Relaxed structures from a DFT study of one H2 molecule in organosilicate glass (SiCOH) with CH2 as a quarter of its bridges (modelled as Si32C16O48H32)

They can include metastable forms, forms that only their symmetry keeps from distorting, and reference structures, such as a clean host or a free molecule. Many lattices were held, and may come from another functional. Learned potentials proposed many of the starting structures, and made any amorphous part.

A cell of the film with one added H2 (16 C, 34 H, 48 O and 32 Si atoms), relaxed in r2SCAN+rVV10:
130
Lattice="12.08 0.0068 0.0927 0.0092 11.5785 -0.2185 0.0942 -0.2168 11.8765" pbc="T T T"
O 11.413 1.365 0.071
O 8.813 7.135 0.054
O 8.542 0.622 0.213
O 2.405 2.037 0.399
H 10.294 3.953 0.369
H 1.284 9.535 0.405
C 6.643 5.426 0.483
Si 8.5 5.633 0.678
O 11.211 7.991 0.736
H 3.872 6.68 0.773
Si 3.278 0.821 1.032
Si 1.533 3.269 1.003
O 4.747 1.344 1.408
H 2.5 8.939 1.532
C 1.47 9.306 1.452
Si 11.417 1.45 1.694
Si 8.282 1.022 1.776
O 7.164 2.222 1.755
O 1.088 6.523 1.848
C 4.019 6.455 1.841
Si 0.274 7.952 1.823
O 0.338 2.69 1.925
O 2.438 4.207 1.917
H 6.872 10.664 1.922
Si 5.555 5.388 2.002
O 12.007 0.051 2.269
O 5.189 3.826 2.335
H 4.244 7.411 2.332
O 2.567 0.264 2.379
Si 5.667 2.283 2.396
Si 2.417 5.741 2.416
C 9.113 5.783 2.45
H 9.679 6.722 2.446
Si 1.296 10.861 2.405
C 9.81 1.768 2.499
H 9.639 2.851 2.517
C 7.615 11.178 2.553
H 9.848 5.004 2.694
H 8.412 10.446 2.746
O 6.375 6.006 3.286
H 9.911 1.458 3.549
H 10.699 8.902 3.484
C 11.589 8.265 3.59
Si 7.9 5.853 3.849
O 2.283 5.603 4.033
O 1.184 10.547 3.999
C 5.675 1.587 4.108
H 11.268 7.323 4.054
H 4.822 10.191 4.165
Si 6.756 0.07 4.373
H 4.649 1.365 4.433
O 8.046 4.411 4.638
O 2.115 8.165 4.589
Si 0.749 9.097 4.617
H 6.242 9.27 4.611
H 7.943 8.185 4.698
H 6.036 2.384 4.773
C 5.728 10.222 4.795
C 8.19 7.201 5.111
Si 2.217 6.667 5.224
H 9.277 7.228 5.301
O 7.969 0.374 5.472
O 0.89 6.462 6.143
O 3.521 6.497 6.143
Si 8.343 4.13 6.203
H 0.551 1.851 6.257
C 0.176 9.234 6.366
H 0.804 3.587 6.466
O 9.954 4.019 6.453
H 11.242 9.66 6.496
Si 5.084 10.226 6.52
O 7.67 2.72 6.637
Si 8.352 1.249 6.771
Si 7.478 6.905 6.814
O 4.063 8.985 6.787
O 9.959 1.462 6.944
H 0.844 9.926 6.899
O 4.263 0.04 6.989
C 0.422 2.684 6.96
O 5.886 7.136 6.961
O 7.695 5.306 7.083
Si 4.337 7.433 7.172
Si 0.262 7.569 7.177
Si 10.696 2.875 7.364
O 10.89 6.998 7.647
H 8.558 8.906 7.701
O 6.219 10.137 7.708
H 5.303 4.279 7.94
O 7.856 0.565 8.13
H 4.594 4.109 8.102
C 8.301 7.926 8.12
O 2.89 1.821 8.271
Si 3.862 0.555 8.486
Si 1.402 2.42 8.503
O 1.235 7.683 8.464
O 3.819 7.139 8.686
Si 9.768 7.105 8.816
Si 6.793 11.263 8.751
O 10.36 3.217 8.939
H 7.565 8.106 8.913
H 10.607 10.376 9.041
O 3.027 10.924 8.968
O 1.675 3.889 9.146
H 9.961 0.432 9.22
H 5.782 1.854 9.32
O 9.299 5.625 9.287
C 5.407 0.833 9.48
O 0.583 1.435 9.506
Si 2.441 7.425 9.499
C 10.385 11.247 9.672
Si 10.212 4.478 9.977
O 7.628 10.537 9.951
O 11.665 5.22 10.127
O 10.478 7.891 10.062
Si 1.118 4.825 10.332
O 2.05 6.156 10.441
O 2.65 8.752 10.409
Si 2.515 10.368 10.388
H 5.185 0.74 10.548
Si 11.929 0.378 10.584
O 0.96 10.781 10.608
Si 9.002 10.796 10.83
H 8.869 3.175 11.562
C 9.531 4.049 11.634
Si 10.045 8.017 11.623
O 3.439 11 11.575
O 1.08 3.957 11.679
H 6.428 6.049 11.722
H 6.531 4.299 11.78
O 9.395 9.503 11.759

A cell of the film with one added H2 (16 C, 34 H, 48 O and 32 Si atoms), relaxed in r2SCAN+rVV10:
130
Lattice="12.08 0.0068 0.0927 0.0092 11.5785 -0.2185 0.0942 -0.2168 11.8765" pbc="T T T"
O 8.795 7.13 0.028
O 8.523 0.615 0.176
H 10.283 3.944 0.341
O 2.378 2.032 0.382
H 1.264 9.539 0.389
C 6.632 5.409 0.456
Si 8.488 5.624 0.649
H 3.861 6.667 0.741
O 11.193 7.987 0.716
Si 3.252 0.819 1.017
Si 1.509 3.268 0.982
O 4.721 1.339 1.388
C 1.45 9.309 1.436
H 2.48 8.943 1.517
Si 8.259 1.014 1.739
Si 11.394 1.448 1.669
O 7.14 2.213 1.715
C 4.007 6.447 1.81
O 1.075 6.526 1.826
Si 0.257 7.951 1.804
O 0.308 2.694 1.899
O 2.414 4.205 1.897
H 6.851 10.656 1.889
Si 5.543 5.38 1.975
O 11.984 0.053 2.253
O 5.171 3.82 2.314
H 4.234 7.407 2.294
O 2.543 0.268 2.368
Si 5.649 2.276 2.369
Si 2.404 5.741 2.392
C 9.104 5.777 2.419
H 9.666 6.719 2.414
Si 1.272 10.863 2.391
C 9.784 1.765 2.464
H 9.611 2.848 2.479
C 7.597 11.17 2.516
H 9.842 5.002 2.664
H 8.395 10.438 2.706
O 6.366 5.997 3.257
H 9.881 1.458 3.515
H 10.681 8.897 3.467
C 11.572 8.261 3.572
Si 7.891 5.845 3.819
O 2.274 5.607 4.009
H 11.251 7.318 4.035
O 1.158 10.547 3.984
C 5.667 1.58 4.082
H 4.81 10.185 4.136
Si 6.747 0.062 4.342
H 4.643 1.359 4.41
O 8.043 4.402 4.605
O 2.1 8.169 4.572
Si 0.729 9.095 4.6
H 6.228 9.263 4.582
H 6.031 2.377 4.746
H 7.929 8.176 4.669
C 5.716 10.216 4.766
C 8.179 7.192 5.082
Si 2.203 6.668 5.202
H 9.266 7.222 5.271
O 7.965 0.361 5.437
O 0.876 6.46 6.118
O 3.505 6.492 6.124
H 0.547 1.825 6.241
Si 8.342 4.119 6.169
C 0.159 9.231 6.35
H 0.806 3.562 6.435
O 9.953 4.003 6.418
H 11.225 9.654 6.481
Si 5.074 10.218 6.492
O 7.669 2.707 6.598
Si 8.349 1.236 6.736
Si 7.469 6.891 6.785
O 4.056 8.976 6.762
O 9.955 1.448 6.916
C 0.421 2.665 6.937
O 5.875 7.117 6.931
H 0.826 9.923 6.882
O 4.253 0.029 6.971
O 7.695 5.294 7.051
Si 4.329 7.425 7.148
Si 0.25 7.564 7.157
Si 10.693 2.862 7.334
O 10.881 6.989 7.628
H 8.543 8.894 7.675
O 6.214 10.124 7.676
O 7.846 0.555 8.094
C 8.288 7.914 8.093
O 2.891 1.814 8.26
O 1.231 7.678 8.439
Si 3.856 0.542 8.47
Si 1.399 2.409 8.482
O 3.815 7.131 8.665
Si 6.789 11.249 8.717
Si 9.754 7.096 8.793
O 10.355 3.21 8.908
H 7.549 8.091 8.883
H 10.599 10.372 9.01
O 3.019 10.913 8.953
O 1.66 3.88 9.122
H 9.952 0.427 9.194
H 5.778 1.836 9.309
O 9.286 5.615 9.262
C 5.404 0.814 9.46
O 0.58 1.423 9.486
Si 2.434 7.417 9.476
C 10.377 11.241 9.644
Si 10.203 4.469 9.947
O 7.629 10.52 9.911
O 10.462 7.884 10.039
O 11.652 5.217 10.099
Si 1.104 4.818 10.305
O 2.041 6.146 10.415
O 2.641 8.741 10.392
Si 2.5 10.357 10.37
H 5.186 0.711 10.529
Si 11.919 0.368 10.559
O 0.943 10.765 10.583
Si 8.994 10.787 10.799
H 8.859 3.166 11.533
H 6.121 8.724 11.542
C 9.521 4.04 11.605
Si 10.03 8.009 11.599
O 3.411 10.993 11.564
O 1.062 3.955 11.655
H 6.413 6.025 11.688
H 5.389 8.744 11.685
O 9.381 9.497 11.734
H 6.525 4.275 11.763
O 11.495 1.137 11.923

A cell of the film with one added H2 (16 C, 34 H, 48 O and 32 Si atoms), relaxed in r2SCAN+rVV10:
130
Lattice="12.08 0.0068 0.0927 0.0092 11.5785 -0.2185 0.0942 -0.2168 11.8765" pbc="T T T"
O 8.785 7.138 0.048
H 5.561 8.968 0.049
O 11.399 1.362 0.061
H 6.262 8.722 0.12
O 8.521 0.625 0.196
O 2.377 2.04 0.391
H 10.293 3.963 0.355
H 1.265 9.546 0.401
C 6.632 5.399 0.472
Si 8.486 5.628 0.667
O 11.188 7.995 0.731
H 3.861 6.681 0.758
Si 3.252 0.827 1.026
Si 1.508 3.275 0.993
O 4.72 1.35 1.4
C 1.448 9.317 1.449
H 2.478 8.95 1.532
Si 11.393 1.456 1.683
O 7.139 2.221 1.737
Si 8.259 1.023 1.758
O 1.072 6.534 1.838
C 4.005 6.456 1.827
Si 0.254 7.96 1.817
O 0.31 2.7 1.914
O 2.414 4.214 1.904
H 6.851 10.667 1.903
Si 5.54 5.386 1.99
O 11.982 0.061 2.268
O 5.169 3.828 2.336
H 4.233 7.413 2.315
O 2.541 0.276 2.377
Si 5.646 2.283 2.387
Si 2.401 5.749 2.403
C 9.103 5.781 2.437
H 9.67 6.719 2.431
Si 1.271 10.871 2.404
C 9.784 1.774 2.482
H 9.611 2.857 2.497
C 7.596 11.178 2.533
H 9.836 5.001 2.682
H 8.392 10.444 2.722
O 6.365 6.009 3.27
H 9.884 1.467 3.532
H 10.679 8.906 3.481
C 11.57 8.27 3.585
Si 7.888 5.854 3.835
O 2.267 5.614 4.021
H 11.251 7.328 4.049
O 1.158 10.557 3.998
C 5.661 1.583 4.098
H 4.811 10.184 4.151
Si 6.743 0.067 4.358
H 4.636 1.36 4.424
O 8.033 4.41 4.621
O 2.095 8.175 4.582
Si 0.728 9.104 4.613
H 6.232 9.267 4.602
H 7.935 8.185 4.688
H 6.023 2.379 4.763
C 5.716 10.219 4.782
C 8.178 7.199 5.1
Si 2.198 6.674 5.214
H 9.265 7.222 5.292
O 7.961 0.369 5.452
O 0.871 6.468 6.131
O 3.5 6.499 6.136
H 0.541 1.843 6.247
Si 8.332 4.127 6.185
O 9.943 4.014 6.434
C 0.157 9.239 6.363
H 0.797 3.58 6.453
H 11.223 9.664 6.495
Si 5.071 10.225 6.507
O 7.661 2.715 6.615
Si 8.344 1.245 6.751
Si 7.463 6.9 6.801
O 4.05 8.984 6.777
O 9.95 1.458 6.928
C 0.413 2.678 6.949
O 5.869 7.128 6.944
H 0.825 9.93 6.896
O 4.25 0.037 6.98
O 7.685 5.301 7.067
Si 4.323 7.433 7.161
Si 0.246 7.572 7.17
Si 10.686 2.872 7.348
O 10.875 7 7.642
H 8.535 8.902 7.692
O 6.207 10.133 7.694
O 7.844 0.561 8.108
C 8.281 7.921 8.11
O 2.881 1.819 8.263
Si 3.851 0.552 8.478
Si 1.392 2.417 8.493
O 1.225 7.685 8.454
O 3.81 7.137 8.677
Si 6.784 11.261 8.732
Si 9.749 7.104 8.808
O 10.347 3.216 8.923
H 7.544 8.098 8.902
H 10.597 10.37 9.035
O 3.018 10.922 8.964
O 1.66 3.885 9.137
H 9.949 0.425 9.205
H 5.773 1.852 9.31
O 9.282 5.622 9.276
C 5.399 0.831 9.467
O 0.573 1.431 9.496
Si 2.43 7.425 9.49
C 10.373 11.244 9.662
O 7.619 10.536 9.93
Si 10.2 4.477 9.96
O 11.651 5.224 10.105
O 10.455 7.889 10.056
Si 1.102 4.825 10.317
O 2.037 6.154 10.429
O 2.64 8.75 10.403
Si 2.5 10.366 10.382
H 5.179 0.734 10.536
Si 11.915 0.376 10.574
O 0.943 10.776 10.597
Si 8.986 10.796 10.816
H 8.87 3.172 11.555
C 9.526 4.051 11.621
Si 10.022 8.017 11.616
O 3.415 11.001 11.574
O 1.054 3.962 11.667
H 6.407 5.995 11.682
O 9.371 9.503 11.75
H 6.536 4.249 11.802

A cell of the film with one added H2 (16 C, 34 H, 48 O and 32 Si atoms), relaxed in r2SCAN+rVV10:
130
Lattice="12.08 0.0068 0.0927 0.0092 11.5785 -0.2185 0.0942 -0.2168 11.8765" pbc="T T T"
O 8.807 7.071 0.031
O 8.53 0.558 0.169
H 10.298 3.894 0.339
O 2.38 1.982 0.374
H 1.288 9.477 0.385
C 6.642 5.352 0.455
Si 8.498 5.565 0.65
H 3.872 6.609 0.736
O 11.206 7.934 0.707
Si 3.254 0.767 1.007
Si 1.51 3.214 0.979
O 4.725 1.287 1.375
C 1.463 9.254 1.435
H 2.492 8.886 1.527
Si 8.266 0.952 1.732
Si 11.398 1.389 1.661
O 7.147 2.151 1.71
C 4.016 6.387 1.805
O 1.083 6.472 1.818
Si 0.266 7.898 1.798
O 0.311 2.635 1.896
O 2.418 4.148 1.896
H 6.855 10.594 1.877
Si 5.551 5.319 1.974
O 11.99 -0.006 2.241
O 5.181 3.76 2.317
H 4.243 7.346 2.292
O 2.547 0.218 2.361
Si 5.656 2.213 2.364
Si 2.41 5.686 2.384
C 9.111 5.713 2.422
H 9.679 6.651 2.419
Si 1.279 10.809 2.385
C 9.789 1.7 2.462
H 9.614 2.782 2.488
C 7.605 11.102 2.504
H 9.843 4.932 2.666
H 8.402 10.367 2.685
O 6.372 5.942 3.255
H 9.889 1.382 3.509
H 10.686 8.842 3.457
C 11.578 8.207 3.564
Si 7.895 5.784 3.82
O 2.279 5.558 4.001
H 11.257 7.264 4.027
O 1.161 10.496 3.979
C 5.671 1.501 4.069
H 4.828 10.104 4.128
Si 6.757 -0.009 4.332
H 4.645 1.266 4.382
O 8.037 4.339 4.603
O 2.102 8.117 4.568
Si 0.732 9.043 4.594
H 6.249 9.192 4.591
H 6.013 2.296 4.746
H 7.948 8.113 4.675
C 5.731 10.145 4.762
C 8.187 7.126 5.086
H 3.249 3.404 5.179
Si 2.204 6.616 5.197
H 9.274 7.145 5.28
O 7.975 0.297 5.426
H 3.372 2.964 5.768
O 0.874 6.405 6.108
O 3.504 6.436 6.12
H 0.556 1.802 6.225
Si 8.334 4.055 6.168
C 0.156 9.175 6.343
O 9.945 3.946 6.419
H 0.794 3.536 6.453
H 11.22 9.595 6.471
Si 5.081 10.157 6.485
O 7.666 2.64 6.593
Si 8.353 1.172 6.728
Si 7.468 6.827 6.786
O 4.057 8.919 6.756
O 9.958 1.388 6.907
C 0.417 2.626 6.938
O 5.875 7.06 6.927
H 0.819 9.869 6.878
O 4.261 -0.029 6.959
O 7.685 5.228 7.051
Si 4.329 7.368 7.144
Si 0.249 7.507 7.149
Si 10.689 2.804 7.332
O 10.881 6.93 7.622
H 8.541 8.831 7.673
O 6.215 10.062 7.674
O 7.853 0.487 8.085
C 8.288 7.85 8.093
O 2.888 1.749 8.24
O 1.232 7.62 8.429
Si 3.859 0.483 8.457
Si 1.401 2.353 8.476
O 3.816 7.075 8.66
Si 6.793 11.19 8.712
Si 9.757 7.035 8.79
O 10.344 3.143 8.907
H 7.551 8.029 8.885
O 3.024 10.854 8.943
H 10.606 10.309 9.008
O 1.68 3.815 9.129
H 9.955 0.363 9.181
H 5.783 1.781 9.283
O 9.288 5.554 9.259
C 5.408 0.761 9.446
O 0.581 1.366 9.477
Si 2.433 7.361 9.469
C 10.38 11.181 9.636
Si 10.204 4.406 9.942
O 7.628 10.461 9.909
O 10.468 7.821 10.034
O 11.658 5.149 10.078
Si 1.109 4.759 10.301
O 2.039 6.091 10.409
O 2.64 8.686 10.383
Si 2.502 10.302 10.361
H 5.189 0.67 10.515
Si 11.92 0.312 10.552
O 0.945 10.709 10.574
Si 8.997 10.728 10.792
H 8.874 3.106 11.54
C 9.532 3.984 11.605
Si 10.038 7.952 11.595
O 3.411 10.942 11.555
O 1.059 3.907 11.657
H 6.425 5.973 11.691
O 9.39 9.439 11.727
H 6.533 4.223 11.756
O 11.498 1.083 11.915

A cell of the film with one added H2 (16 C, 34 H, 48 O and 32 Si atoms), relaxed in r2SCAN+rVV10:
130
Lattice="12.08 0.0068 0.0927 0.0092 11.5785 -0.2185 0.0942 -0.2168 11.8765" pbc="T T T"
H 5.941 8.994 -0.123
H 5.205 9.109 -0.085
O 9.259 9.746 -0.066
H 6.402 4.521 -0.03
O 11.369 1.384 0.126
O 8.763 7.163 0.109
O 8.493 0.647 0.253
H 10.257 3.982 0.422
O 2.345 2.066 0.459
C 6.602 5.44 0.536
H 1.233 9.571 0.467
Si 8.458 5.657 0.73
H 3.83 6.701 0.823
O 11.163 8.017 0.795
Si 3.22 0.852 1.092
Si 1.476 3.301 1.061
O 4.689 1.374 1.463
C 1.419 9.341 1.514
H 2.449 8.975 1.595
Si 11.363 1.478 1.748
Si 8.228 1.045 1.815
O 7.109 2.244 1.792
C 3.976 6.48 1.892
O 1.046 6.558 1.906
Si 0.226 7.984 1.883
O 0.277 2.725 1.98
O 2.383 4.237 1.974
H 6.812 10.692 1.963
Si 5.512 5.412 2.055
O 11.954 0.085 2.334
O 2.513 0.299 2.444
Si 5.618 2.308 2.446
O 5.141 3.852 2.393
H 4.204 7.439 2.376
C 9.752 1.794 2.543
Si 2.373 5.772 2.471
C 9.073 5.808 2.5
H 9.64 6.747 2.495
Si 1.243 10.895 2.47
H 9.579 2.876 2.561
C 7.563 11.2 2.59
H 9.807 5.029 2.744
H 8.357 10.462 2.774
O 6.336 6.03 3.337
H 10.652 8.93 3.547
H 9.848 1.483 3.594
C 11.542 8.293 3.651
Si 7.86 5.877 3.9
O 2.242 5.636 4.088
H 11.221 7.351 4.114
O 1.131 10.579 4.063
C 5.636 1.609 4.158
H 4.781 10.211 4.211
Si 6.716 0.091 4.418
H 4.612 1.388 4.487
O 2.069 8.198 4.649
O 8.012 4.433 4.684
Si 0.701 9.126 4.678
H 6.201 9.291 4.658
H 6.001 2.405 4.822
H 7.904 8.208 4.756
C 5.686 10.243 4.841
C 8.149 7.221 5.166
Si 2.172 6.697 5.281
H 9.236 7.246 5.357
O 7.935 0.389 5.512
Si 8.31 4.148 6.248
O 0.844 6.491 6.197
O 3.473 6.52 6.203
H 0.519 1.864 6.319
C 0.13 9.262 6.428
H 0.771 3.601 6.521
O 9.921 4.033 6.499
H 11.195 9.685 6.559
Si 5.045 10.245 6.568
O 7.637 2.735 6.673
Si 8.317 1.264 6.812
O 4.026 9.003 6.839
Si 7.436 6.918 6.868
O 4.224 0.056 7.047
O 9.924 1.477 6.992
C 0.389 2.7 7.019
O 5.842 7.143 7.014
H 0.797 9.953 6.961
O 7.662 5.32 7.132
Si 4.297 7.453 7.227
Si 0.219 7.595 7.236
Si 10.66 2.891 7.414
O 10.848 7.022 7.705
H 8.507 8.923 7.758
O 6.184 10.15 7.752
O 7.813 0.584 8.169
C 8.255 7.941 8.176
O 2.859 1.839 8.333
Si 3.824 0.568 8.545
O 1.197 7.708 8.519
Si 1.37 2.44 8.562
O 3.782 7.162 8.744
Si 6.758 11.276 8.794
Si 9.724 7.126 8.872
O 10.318 3.236 8.988
H 7.517 8.117 8.968
O 2.984 10.94 9.027
H 10.571 10.4 9.092
O 1.639 3.907 9.206
H 9.921 0.454 9.267
O 9.256 5.644 9.34
H 5.744 1.86 9.39
C 5.371 0.837 9.538
O 0.55 1.456 9.565
Si 2.402 7.448 9.556
C 10.346 11.271 9.72
Si 10.172 4.498 10.025
O 7.599 10.549 9.989
O 10.434 7.911 10.118
O 11.624 5.243 10.167
Si 1.075 4.847 10.384
Si 2.467 10.388 10.446
O 2.009 6.177 10.495
O 2.609 8.772 10.471
Si 11.887 0.4 10.638
H 5.152 0.73 10.606
O 0.91 10.795 10.66
Si 8.963 10.818 10.876
H 8.833 3.199 11.617
O 3.378 11.028 11.638
O 1.025 3.988 11.736
C 9.493 4.075 11.685
Si 10 8.041 11.678
H 6.381 6.053 11.764

A cell of the film with one added H2 (16 C, 34 H, 48 O and 32 Si atoms), relaxed in r2SCAN+rVV10:
130
Lattice="11.8382 0.1619 0.2626 0.1612 11.999 0.07 0.2624 0.0721 12.0268" pbc="T T T"
C 9.444 9.134 0.268
O 8.132 4.061 0.479
O 4.821 1.424 0.815
H 9.86 10.03 0.752
H 1.395 0.942 0.882
O 8.379 6.606 0.941
O 2.388 9.82 0.982
H 7.463 11.517 1.06
H 4.141 3.852 1.38
Si 5.918 9.689 1.548
Si 8.55 8.108 1.571
H 7.311 2.479 1.73
Si 8.088 5.176 1.662
C 6.717 11.332 1.841
O 7.054 8.61 1.967
Si 5.631 0.887 2.138
H 1.128 4.869 2.138
O 6.633 5.116 2.368
C 4.104 4.06 2.457
H 10.331 4.814 2.484
H 2.509 7.366 2.484
O 4.603 9.504 2.475
Si 2.986 9.67 2.477
C 6.714 2.281 2.627
H 3.94 5.148 2.55
H 0.273 3.468 2.803
H 7.299 11.147 2.761
O 2.349 1.707 2.892
H 10.573 8.302 2.932
C 1.055 4.208 3.011
C 9.363 4.962 2.986
H 1.116 8.281 3.044
Si 5.844 3.863 3.127
C 9.531 8.039 3.161
C 2.203 8.176 3.164
O 2.587 11.042 3.245
Si 2.649 3.285 3.277
O 4.621 0.546 3.39
H 7.412 1.983 3.415
H 9.183 4.054 3.578
Si 3.025 0.447 3.7
H 9.163 8.837 3.821
Si 9.652 6.433 4.11
H 11.688 10.864 4.213
Si 0.638 5.175 4.521
O 11.204 6.331 4.621
H 11.471 10.383 4.74
O 3.024 3.298 4.873
O 1.92 6.075 4.934
Si 2.478 7.59 4.871
C 6.047 4.107 4.978
H 7.019 4.624 5.048
H 6.908 0.77 5.108
H 5.3 4.844 5.316
O 4.053 7.548 5.274
O 8.692 6.403 5.443
C 2.646 0.592 5.484
H 1.565 0.435 5.593
H 8.258 1.792 5.621
O 0.335 4.139 5.742
C 7.296 1.369 5.944
O 1.702 8.548 5.918
H 8.933 10.66 5.856
Si 3.122 2.244 6.114
H 3.296 11.78 6.096
O 6.511 7.643 6.154
Si 6.136 2.78 6.29
Si 4.977 7.975 6.52
O 4.644 2.226 6.662
Si 7.899 7.023 6.713
O 4.772 9.547 6.834
H 10.007 11.628 6.837
C 9.12 10.974 6.895
Si 0.985 3.984 7.212
O 11.177 9.047 7.236
Si 7.594 0.153 7.311
O 2.114 2.826 7.253
Si 0.922 8.923 7.271
O 8.733 8.2 7.427
O 6.741 3.432 7.66
O 1.667 5.38 7.686
O 1.326 10.447 7.672
O 6.324 11.436 7.657
O 7.58 5.908 7.842
Si 9.698 9.451 7.777
O 4.538 7.179 7.851
Si 5.064 10.553 8.076
O 3.729 11.423 8.34
O 1.304 7.863 8.446
O 11.624 3.8 8.504
Si 6.876 4.684 8.645
O 8.049 0.865 8.713
Si 2.193 11.167 8.852
Si 1.586 6.35 8.988
O 1.457 0.641 9.181
O 5.391 5.097 9.171
Si 4.575 6.483 9.306
H 3.893 2.259 9.428
O 9.835 9.642 9.397
O 5.381 9.751 9.431
O 3.031 6.282 9.756
O 7.753 4.276 9.93
Si 11.65 4.095 10.108
H 11.175 6.463 10.19
H 2.75 9.185 10.194
Si 7.675 0.71 10.275
C 2.118 10.072 10.315
C 12.093 5.885 10.382
O 5.34 7.377 10.418
O 7.617 8.771 10.386
H 1.084 9.719 10.425
O 6.078 0.723 10.492
Si 1.799 1.59 10.5
C 3.581 2.149 10.476
O 0.89 2.939 10.521
Si 6.014 8.836 10.589
O 10.204 3.743 10.698
Si 8.884 9.74 10.719
H 3.638 3.149 10.923
O 8.415 11.295 10.902
Si 8.655 3.532 11.038
O 8.33 1.941 11.098
H 0.526 5.898 11.168
Si 4.715 0.986 11.338
O 4.139 11.552 11.591
Si 2.62 10.985 11.813
H 0.34 0.275 11.969
C 1.414 0.504 11.967
H 10.576 8.583 12.031
O 5.729 9.423 12.051

A cell of the film with one added H2 (16 C, 34 H, 48 O and 32 Si atoms), relaxed in r2SCAN+rVV10:
130
Lattice="11.8382 0.1619 0.2626 0.1612 11.999 0.07 0.2624 0.0721 12.0268" pbc="T T T"
C 9.431 9.141 0.272
O 8.144 4.059 0.477
H 0.861 7.838 0.58
H 0.36 7.303 0.721
O 4.831 1.428 0.811
H 9.846 10.039 0.751
H 1.373 0.933 0.876
O 8.393 6.606 0.94
O 2.387 9.816 0.987
H 7.464 11.51 1.06
H 4.153 3.855 1.371
Si 5.91 9.686 1.544
Si 8.545 8.109 1.572
H 7.319 2.472 1.729
Si 8.1 5.175 1.658
C 6.715 11.326 1.839
O 7.041 8.599 1.957
Si 5.634 0.885 2.136
H 1.149 4.882 2.122
C 4.116 4.063 2.447
O 6.645 5.114 2.364
H 10.344 4.826 2.474
H 3.953 5.151 2.541
H 2.472 7.378 2.498
O 4.599 9.507 2.478
Si 2.983 9.675 2.485
C 6.72 2.277 2.625
H 0.285 3.478 2.772
H 7.294 11.138 2.761
O 2.355 1.712 2.88
C 1.066 4.215 2.991
C 9.377 4.965 2.98
H 10.542 8.357 2.974
Si 5.853 3.862 3.12
H 1.107 8.312 3.085
C 9.506 8.049 3.176
C 2.195 8.192 3.184
O 2.58 11.049 3.245
Si 2.658 3.291 3.264
O 4.621 0.546 3.386
H 7.416 1.98 3.414
H 9.204 4.053 3.569
Si 3.023 0.454 3.695
H 9.088 8.818 3.841
Si 9.659 6.434 4.109
Si 0.645 5.176 4.503
O 11.219 6.341 4.601
O 3.031 3.304 4.861
O 1.931 6.066 4.922
Si 2.483 7.585 4.879
C 6.052 4.108 4.971
H 7.022 4.627 5.043
H 6.924 0.771 5.105
H 5.301 4.842 5.306
O 4.059 7.538 5.272
C 2.641 0.603 5.478
O 8.714 6.39 5.454
H 1.557 0.457 5.584
H 8.267 1.799 5.625
O 0.335 4.135 5.719
C 7.304 1.372 5.942
O 1.707 8.525 5.941
H 8.963 10.675 5.859
Si 3.127 2.253 6.104
O 6.513 7.607 6.144
H 3.282 11.789 6.094
Si 6.141 2.782 6.283
Si 4.987 7.962 6.515
O 4.649 2.227 6.652
Si 7.908 7.012 6.715
O 4.8 9.538 6.821
C 9.134 10.982 6.903
H 10.024 11.635 6.867
O 2.12 2.84 7.242
Si 0.978 3.985 7.192
O 11.172 9.037 7.246
Si 7.601 0.157 7.311
Si 0.916 8.91 7.283
O 8.72 8.21 7.418
O 6.741 3.437 7.653
O 1.643 5.388 7.67
O 1.324 10.435 7.678
O 6.332 11.435 7.654
Si 9.695 9.449 7.781
O 7.593 5.907 7.856
O 4.539 7.179 7.852
Si 5.076 10.543 8.067
O 3.734 11.404 8.326
O 11.618 3.783 8.48
O 1.287 7.858 8.468
Si 6.875 4.682 8.646
O 8.047 0.87 8.714
Si 2.202 11.153 8.849
Si 1.572 6.338 8.987
O 1.468 0.628 9.173
O 5.389 5.095 9.166
Si 4.566 6.476 9.303
H 3.885 2.279 9.44
O 9.822 9.635 9.401
O 5.39 9.743 9.424
O 3.021 6.262 9.745
O 7.739 4.264 9.937
Si 11.637 4.073 10.085
H 11.169 6.444 10.211
H 2.76 9.175 10.2
Si 7.66 0.707 10.273
C 2.128 10.062 10.317
C 12.084 5.855 10.374
O 5.319 7.373 10.422
O 7.608 8.75 10.397
H 1.094 9.707 10.423
O 6.062 0.727 10.477
Si 1.793 1.578 10.494
C 3.569 2.152 10.484
O 0.873 2.917 10.503
Si 6.005 8.826 10.59
O 10.193 3.721 10.678
Si 8.868 9.733 10.721
H 3.615 3.148 10.944
O 8.388 11.285 10.895
Si 8.648 3.52 11.037
O 8.316 1.931 11.107
H 0.534 5.838 11.158
Si 4.709 0.991 11.338
O 4.136 11.556 11.6
Si 2.62 10.981 11.815
H 0.331 0.257 11.953
C 1.403 0.492 11.96
H 10.565 8.595 12.031
O 5.714 9.422 12.049
